Relaxed surfaces of NdPdSb2 (P4/nmm)

Miller indices refer to the conventional cell with roughly a = 4.5 Å, c = 9.9 Å. A slab's termination, or an adsorbate's site, needn't be the most stable one. Unless it was free, the lattice is the bulk crystal's, which may come from another functional.

A (001) slab (4 Nd, 4 Pd and 8 Sb atoms), relaxed in r2SCAN with the first 7 atoms held:
16
Lattice="4.4767 0 0 0 4.4767 0 0 0 32.9184" pbc="T T F"
Nd 3.358 3.358 12.723
Sb 3.358 1.119 15.214
Sb 1.119 3.358 15.214
Nd 1.119 1.119 17.705
Sb 3.358 3.358 18.701
Pd 3.358 1.119 20.186
Pd 1.119 3.358 20.186
Nd 1.119 1.119 8.181
Sb 3.358 3.358 8.547
Pd 3.358 1.119 10.254
Pd 1.119 3.358 10.254
Sb 1.119 1.119 11.833
Sb 1.119 1.119 21.696
Nd 3.358 3.358 22.629
Sb 3.358 1.119 25.154
Sb 1.119 3.358 25.154

A (001) slab (8 Nd, 8 Pd and 16 Sb atoms), relaxed in r2SCAN:
32
Lattice="4.4767 0 0 0 8.9533 0 0 0 35.4094" pbc="T T F"
Sb 3.358 3.837 7.647
Sb 1.119 5.607 7.986
Nd 1.119 3.412 10.395
Nd 1.119 7.769 10.516
Sb 3.358 1.104 11.041
Sb 3.358 5.609 11.292
Pd 1.119 1.126 12.688
Pd 3.358 3.277 12.702
Pd 3.358 7.918 12.746
Pd 1.119 5.586 12.794
Sb 1.119 3.346 14.245
Sb 1.119 7.843 14.245
Nd 3.358 1.13 15.168
Nd 3.358 5.594 15.194
Sb 1.119 1.12 17.694
Sb 3.358 3.357 17.715
Sb 1.119 5.594 17.714
Sb 3.358 7.836 17.695
Nd 1.119 3.347 20.241
Nd 1.119 7.836 20.215
Sb 3.358 1.131 21.164
Sb 3.358 5.587 21.165
Pd 3.358 7.844 22.616
Pd 1.119 1.2 22.708
Pd 3.358 3.35 22.722
Pd 1.119 5.512 22.663
Sb 1.119 7.821 24.118
Sb 1.119 3.373 24.369
Nd 3.358 5.661 24.894
Nd 3.358 1.065 25.015
Sb 3.358 7.823 27.424
Sb 1.119 0.64 27.762

A (101) slab (6 Nd, 6 Pd and 12 Sb atoms), relaxed in r2SCAN:
24
Lattice="4.4767 0 0 0 10.9058 0 0 0 26.9443" pbc="T T F"
Sb 1.119 7.772 7.619
Sb 1.119 3.021 8.428
Pd 3.358 8.561 8.617
Nd 3.358 5.594 9.42
Nd 1.119 10.819 9.509
Sb 3.358 2.365 10.239
Pd 1.119 7.755 10.358
Sb 3.358 9.116 11.159
Sb 1.119 5.436 11.78
Sb 1.119 1.274 12.527
Pd 3.358 6.787 12.485
Nd 3.358 3.659 13.385
Nd 1.119 8.964 13.559
Sb 3.358 0.444 14.418
Pd 1.119 5.837 14.46
Sb 3.358 7.187 15.165
Sb 1.119 3.508 15.786
Pd 3.358 4.869 16.586
Sb 1.119 10.258 16.705
Nd 3.358 1.805 17.436
Nd 1.119 7.03 17.524
Pd 1.119 4.062 18.327
Sb 3.358 9.602 18.516
Sb 3.358 4.851 19.325

A (102) slab (8 Nd, 8 Pd and 16 Sb atoms), relaxed in r2SCAN:
32
Lattice="4.4767 0 0 0 13.3813 0 0 0 27.1707" pbc="T T F"
Sb 1.119 4.181 7.853
Nd 1.119 0.989 8.157
Sb 1.119 8.355 8.165
Pd 1.119 10.95 8.194
Sb 3.358 12.213 8.501
Pd 3.358 9.443 9.19
Sb 3.358 2.98 9.482
Nd 3.358 6.216 9.484
Pd 1.119 8.192 10.814
Nd 1.119 11.488 11.069
Sb 1.119 1.442 11.279
Sb 1.119 5.592 11.718
Sb 3.358 9.158 11.919
Pd 3.358 6.617 12.811
Sb 3.358 13.354 12.79
Nd 3.358 3.359 12.882
Nd 1.119 8.427 14.288
Pd 1.119 5.169 14.36
Sb 1.119 11.813 14.381
Sb 1.119 2.628 15.252
Sb 3.358 6.194 15.453
Sb 3.358 10.344 15.891
Nd 3.358 0.298 16.101
Pd 3.358 3.594 16.357
Nd 1.119 5.57 17.687
Sb 1.119 8.806 17.689
Pd 1.119 2.343 17.98
Sb 1.119 12.954 18.67
Pd 3.358 0.836 18.977
Sb 3.358 3.431 19.006
Nd 3.358 10.797 19.014
Sb 3.358 7.605 19.318

A (112) slab (8 Nd, 8 Pd and 16 Sb atoms), relaxed in r2SCAN:
32
Lattice="6.331 0 0 0 11.7889 0 0 0 24.6064" pbc="T T F"
Sb 0 10.532 7.615
Nd 3.165 11.363 8.347
Sb 1.497 2.479 8.377
Sb 4.834 2.479 8.377
Pd 1.437 8.424 8.384
Pd 4.894 8.424 8.384
Nd 3.165 5.402 8.508
Sb 0 6.231 8.572
Sb 3.165 8.762 10.329
Pd 1.511 6.675 10.783
Pd 4.82 6.675 10.783
Sb 1.609 0.866 10.936
Sb 4.722 0.866 10.936
Nd 0 9.649 10.891
Nd 0 3.796 11.113
Sb 3.165 4.645 11.588
Sb 0 7.033 13.019
Nd 3.165 7.882 13.494
Nd 3.165 2.029 13.715
Sb 1.556 10.812 13.671
Sb 4.775 10.812 13.671
Pd 1.654 5.003 13.823
Pd 4.677 5.003 13.823
Sb 0 2.917 14.277
Sb 3.165 5.447 16.035
Nd 0 6.276 16.099
Pd 1.728 3.254 16.222
Pd 4.603 3.254 16.222
Sb 1.669 9.199 16.23
Sb 4.662 9.199 16.23
Nd 0 0.315 16.26
Sb 3.165 1.146 16.992

A (103) slab (8 Nd, 8 Pd and 16 Sb atoms), relaxed in r2SCAN:
32
Lattice="4.4767 0 0 0 16.7111 0 0 0 24.8441" pbc="T T F"
Sb 1.119 7.527 7.641
Sb 3.358 1.957 8.02
Pd 1.119 10.157 7.998
Sb 3.358 11.405 8.52
Nd 3.358 5.284 8.612
Nd 1.119 13.615 8.7
Pd 3.358 8.516 8.786
Sb 1.119 0.304 8.902
Pd 1.119 6.866 10.232
Sb 1.119 4.113 10.532
Sb 3.358 15.135 10.616
Nd 1.119 10.13 10.87
Nd 3.358 1.685 11.28
Sb 3.358 7.717 11.423
Pd 3.358 5.018 11.785
Sb 1.119 13.459 11.821
Sb 3.358 11.49 13.023
Pd 1.119 3.22 13.059
Sb 1.119 0.522 13.422
Nd 1.119 6.553 13.564
Nd 3.358 14.82 13.974
Sb 1.119 9.814 14.228
Sb 3.358 4.125 14.312
Pd 3.358 1.373 14.612
Sb 3.358 7.934 15.942
Nd 3.358 11.334 16.144
Pd 1.119 16.434 16.059
Nd 1.119 2.955 16.233
Sb 1.119 13.544 16.324
Sb 1.119 6.282 16.824
Pd 3.358 14.793 16.846
Sb 3.358 0.711 17.203
